Relaxed structures from a DFT study of atomic F adsorbed on hydroxylated monoclinic HfO2(001), with 7.6 bridging OH per nm²

They can include metastable forms and reference structures, such as a clean host or a free molecule. Learned potentials proposed many of the starting structures, and made any amorphous part.

A slab (FH16Hf32O72, net moment 1 μB), relaxed in r2SCAN+rVV10 with the first 36 atoms held:
121
Lattice="10.179 0 0 0 10.3684 0 0 0 28" pbc="T T F"
H 3.292 1.962 5
H 8.381 1.962 5.001
H 3.289 7.146 5
H 8.379 7.145 5
O 3.831 1.323 5.473
O 8.92 1.323 5.473
O 3.829 6.508 5.472
O 8.919 6.507 5.472
H 0.565 0.193 5.641
H 5.654 0.192 5.641
H 0.564 5.377 5.64
H 5.653 5.374 5.643
O 4.339 3.885 5.775
O 9.429 3.885 5.775
O 4.34 9.069 5.774
O 9.429 9.069 5.774
O 1.188 0.791 6.1
O 6.277 0.791 6.099
O 1.187 5.975 6.099
O 6.276 5.973 6.1
Hf 2.993 4.966 6.691
Hf 8.083 4.966 6.691
Hf 2.994 10.15 6.691
Hf 8.083 10.15 6.691
Hf 5.069 2.405 6.925
Hf 10.159 2.406 6.925
Hf 5.069 7.59 6.924
Hf 10.158 7.59 6.924
O 1.733 3.438 7.218
O 6.823 3.437 7.218
O 1.733 8.621 7.218
O 6.823 8.621 7.218
O 3.591 1.225 8.029
O 8.681 1.225 8.029
O 3.591 6.409 8.028
O 8.681 6.409 8.028
O 4.031 3.886 8.317
O 9.126 3.887 8.314
O 4.035 9.07 8.307
O 9.123 9.071 8.31
O 0.816 1.643 8.831
O 5.907 1.642 8.829
O 0.819 6.823 8.832
O 5.904 6.824 8.833
Hf 2.458 2.775 9.207
Hf 7.552 2.771 9.202
Hf 2.464 7.956 9.202
Hf 7.552 7.953 9.198
Hf 4.7 0.218 9.651
Hf 9.784 0.22 9.652
Hf 4.698 5.401 9.658
Hf 9.799 5.399 9.659
O 6.385 4.255 9.946
O 1.291 9.44 9.943
O 6.385 9.441 9.941
O 1.301 4.255 9.966
O 3.127 1.329 10.597
O 8.218 1.329 10.594
O 3.127 6.511 10.612
O 8.224 6.51 10.597
O 3.624 3.843 10.894
O 8.714 3.843 10.88
O 3.619 9.024 10.862
O 8.705 9.023 10.871
O 0.367 0.917 11.519
O 5.45 0.907 11.524
O 0.373 6.093 11.534
O 5.455 6.088 11.524
Hf 7.139 4.937 11.821
Hf 2.061 10.148 11.801
Hf 7.136 10.128 11.813
Hf 2.07 4.952 11.853
Hf 4.284 2.4 12.284
Hf 9.388 2.407 12.271
Hf 4.282 7.575 12.271
Hf 9.355 7.569 12.257
O 0.873 3.512 12.64
O 5.96 3.488 12.622
O 0.828 8.718 12.622
O 5.935 8.704 12.622
O 2.711 1.283 13.174
O 7.815 1.27 13.162
O 2.701 6.478 13.219
O 7.787 6.458 13.164
O 8.262 3.94 13.445
O 3.153 9.146 13.401
O 8.256 9.112 13.44
O 3.196 3.948 13.485
O 5.003 6.934 14.215
O 10.079 6.921 14.24
O 5.019 1.708 14.259
O 10.098 1.747 14.252
Hf 6.773 2.737 14.533
Hf 1.695 2.752 14.549
Hf 6.755 7.931 14.547
Hf 1.615 8.001 14.486
Hf 3.758 0.177 14.789
Hf 8.844 0.216 14.762
Hf 8.809 5.399 14.802
Hf 3.767 5.439 14.887
O 0.43 4.339 15.346
O 5.562 4.338 15.293
O 0.488 9.615 15.326
O 5.583 9.564 15.372
O 2.408 1.248 15.718
O 7.503 1.263 15.717
O 2.116 6.388 15.708
O 7.462 6.483 15.703
H 1.032 4.928 15.844
H 1.116 10.236 15.758
H 6.213 10.205 15.765
H 6.124 4.89 15.869
O 2.95 8.905 15.912
F 8.035 9.026 15.916
O 2.874 3.832 16.034
O 7.97 3.838 16.003
H 3.47 8.253 16.411
H 3.411 3.186 16.5
H 8.524 3.21 16.474
O 4.066 6.42 16.763
H 3.611 6.01 17.508

A slab (FH16Hf32O72, net moment 1 μB), relaxed in r2SCAN+rVV10 with the first 36 atoms held:
121
Lattice="10.179 0 0 0 10.3684 0 0 0 28" pbc="T T F"
H 3.292 1.962 5
H 8.381 1.962 5.001
H 3.289 7.146 5
H 8.379 7.145 5
O 3.831 1.323 5.473
O 8.92 1.323 5.473
O 3.829 6.508 5.472
O 8.919 6.507 5.472
H 0.565 0.193 5.641
H 5.654 0.192 5.641
H 0.564 5.377 5.64
H 5.653 5.374 5.643
O 4.339 3.885 5.775
O 9.429 3.885 5.775
O 4.34 9.069 5.774
O 9.429 9.069 5.774
O 1.188 0.791 6.1
O 6.277 0.791 6.099
O 1.187 5.975 6.099
O 6.276 5.973 6.1
Hf 2.993 4.966 6.691
Hf 8.083 4.966 6.691
Hf 2.994 10.15 6.691
Hf 8.083 10.15 6.691
Hf 5.069 2.405 6.925
Hf 10.159 2.406 6.925
Hf 5.069 7.59 6.924
Hf 10.158 7.59 6.924
O 1.733 3.438 7.218
O 6.823 3.437 7.218
O 1.733 8.621 7.218
O 6.823 8.621 7.218
O 3.591 1.225 8.029
O 8.681 1.225 8.029
O 3.591 6.409 8.028
O 8.681 6.409 8.028
O 4.029 3.887 8.319
O 9.127 3.887 8.315
O 4.035 9.069 8.306
O 9.123 9.07 8.308
O 0.816 1.642 8.827
O 5.908 1.641 8.826
O 0.822 6.82 8.834
O 5.904 6.823 8.831
Hf 2.455 2.778 9.207
Hf 7.552 2.771 9.201
Hf 2.467 7.955 9.204
Hf 7.551 7.953 9.195
Hf 4.701 0.218 9.649
Hf 9.783 0.222 9.648
Hf 4.697 5.403 9.659
Hf 9.804 5.396 9.662
O 6.384 4.255 9.944
O 1.29 9.439 9.937
O 6.383 9.439 9.94
O 1.3 4.25 9.979
O 3.126 1.331 10.594
O 8.218 1.328 10.594
O 3.124 6.51 10.626
O 8.227 6.51 10.596
O 3.622 3.849 10.898
O 8.715 3.84 10.882
O 3.619 9.021 10.86
O 8.701 9.024 10.868
O 0.374 0.926 11.507
O 5.449 0.912 11.517
O 0.376 6.095 11.539
O 5.463 6.095 11.515
Hf 7.138 4.933 11.819
Hf 7.132 10.131 11.814
Hf 2.064 10.154 11.787
Hf 2.074 4.953 11.872
Hf 9.344 7.567 12.245
Hf 4.284 2.408 12.282
Hf 9.389 2.398 12.275
Hf 4.287 7.566 12.282
O 5.958 3.49 12.616
O 0.813 8.732 12.61
O 5.923 8.717 12.63
O 0.869 3.517 12.656
O 2.712 1.286 13.169
O 7.814 1.266 13.16
O 7.79 6.449 13.165
O 2.693 6.482 13.258
O 8.262 3.928 13.443
O 8.248 9.109 13.437
O 3.144 9.155 13.39
O 3.204 3.954 13.496
O 5.019 1.692 14.242
O 10.113 1.723 14.246
O 5.019 6.913 14.194
O 10.082 6.915 14.228
Hf 1.712 2.727 14.537
Hf 6.77 2.731 14.526
Hf 1.593 8.026 14.453
Hf 6.767 7.93 14.55
Hf 3.774 0.167 14.777
Hf 8.837 0.205 14.781
Hf 8.82 5.379 14.794
Hf 3.78 5.454 14.953
O 5.555 4.316 15.282
O 0.5 9.616 15.346
O 0.425 4.309 15.352
O 5.575 9.553 15.373
O 2.408 1.201 15.716
O 7.505 1.287 15.714
O 1.99 6.403 15.728
O 7.527 6.497 15.717
H 1.139 10.263 15.731
H 6.201 10.144 15.837
H 6.077 4.808 15.94
O 2.978 8.815 15.882
O 2.845 3.817 16.016
O 7.958 3.846 16.006
H 0.99 4.774 15.993
O 8.028 9.035 15.991
H 3.507 8.224 16.436
H 8.489 3.201 16.478
H 8.515 8.39 16.508
H 3.281 3.286 16.684
F 4.23 6.274 16.7

A slab (H16Hf32O72), relaxed in r2SCAN+rVV10 with the first 36 atoms held:
120
Lattice="10.179 0 0 0 10.3684 0 0 0 28" pbc="T T F"
H 3.292 1.962 5
H 8.381 1.962 5.001
H 3.289 7.146 5
H 8.379 7.145 5
O 3.831 1.323 5.473
O 8.92 1.323 5.473
O 3.829 6.508 5.472
O 8.919 6.507 5.472
H 0.565 0.193 5.641
H 5.654 0.192 5.641
H 0.564 5.377 5.64
H 5.653 5.374 5.643
O 4.339 3.885 5.775
O 9.429 3.885 5.775
O 4.34 9.069 5.774
O 9.429 9.069 5.774
O 1.188 0.791 6.1
O 6.277 0.791 6.099
O 1.187 5.975 6.099
O 6.276 5.973 6.1
Hf 2.993 4.966 6.691
Hf 8.083 4.966 6.691
Hf 2.994 10.15 6.691
Hf 8.083 10.15 6.691
Hf 5.069 2.405 6.925
Hf 10.159 2.406 6.925
Hf 5.069 7.59 6.924
Hf 10.158 7.59 6.924
O 1.733 3.438 7.218
O 6.823 3.437 7.218
O 1.733 8.621 7.218
O 6.823 8.621 7.218
O 3.591 1.225 8.029
O 8.681 1.225 8.029
O 3.591 6.409 8.028
O 8.681 6.409 8.028
O 4.029 3.879 8.32
O 9.129 3.887 8.313
O 4.034 9.071 8.309
O 9.117 9.068 8.33
O 0.82 1.631 8.827
O 5.91 1.637 8.819
O 0.826 6.819 8.814
O 5.911 6.82 8.826
Hf 2.453 2.776 9.215
Hf 7.554 2.767 9.193
Hf 2.459 7.961 9.197
Hf 7.546 7.953 9.211
Hf 4.705 5.395 9.647
Hf 4.697 0.226 9.651
Hf 9.783 0.223 9.663
Hf 9.806 5.411 9.658
O 6.388 9.448 9.946
O 6.383 4.238 9.951
O 1.304 4.256 9.973
O 1.269 9.414 9.975
O 3.132 1.335 10.603
O 8.228 1.344 10.587
O 3.139 6.512 10.589
O 8.228 6.519 10.605
O 3.634 3.85 10.912
O 8.724 3.864 10.874
O 3.605 9.033 10.86
O 8.691 9.049 10.943
O 0.395 0.95 11.504
O 5.464 0.923 11.511
O 0.394 6.132 11.508
O 5.464 6.08 11.498
Hf 7.131 4.921 11.823
Hf 2.056 10.14 11.826
Hf 7.115 10.128 11.834
Hf 2.088 4.965 11.874
Hf 9.42 2.444 12.233
Hf 4.248 7.547 12.229
Hf 4.288 2.408 12.298
Hf 9.365 7.557 12.291
O 0.9 3.531 12.641
O 5.924 8.69 12.595
O 5.991 3.455 12.651
O 0.762 8.806 12.702
O 7.895 1.255 13.134
O 2.748 1.272 13.185
O 7.759 6.421 13.174
O 2.672 6.514 13.166
O 3.161 9.119 13.415
O 3.226 3.95 13.529
O 8.287 3.922 13.452
O 8.214 9.061 13.633
O 4.99 6.836 14.115
O 5.111 1.608 14.243
O 10.176 1.75 14.212
O 10.09 6.864 14.163
Hf 6.828 2.685 14.523
Hf 6.645 7.835 14.487
Hf 1.649 7.897 14.515
Hf 1.756 2.79 14.567
Hf 9.004 0.247 14.684
Hf 3.785 0.153 14.798
Hf 8.823 5.411 14.819
Hf 3.778 5.457 15.087
O 5.608 4.204 15.281
O 0.441 4.369 15.322
O 5.692 9.5 15.409
O 0.38 9.45 15.5
O 7.622 1.104 15.711
O 2.474 1.263 15.711
H 1.065 5.069 15.663
O 2.115 6.377 15.678
O 7.692 6.745 15.74
H 6.322 10.21 15.677
O 2.98 8.912 15.947
O 7.992 3.807 16.009
O 2.873 3.81 16.109
H 6.002 4.623 16.062
H 1.002 9.916 16.086
H 3.51 8.264 16.434
H 8.581 3.264 16.54
H 3.377 3.139 16.575
O 4.661 6.234 16.732
H 4.234 6.171 17.588
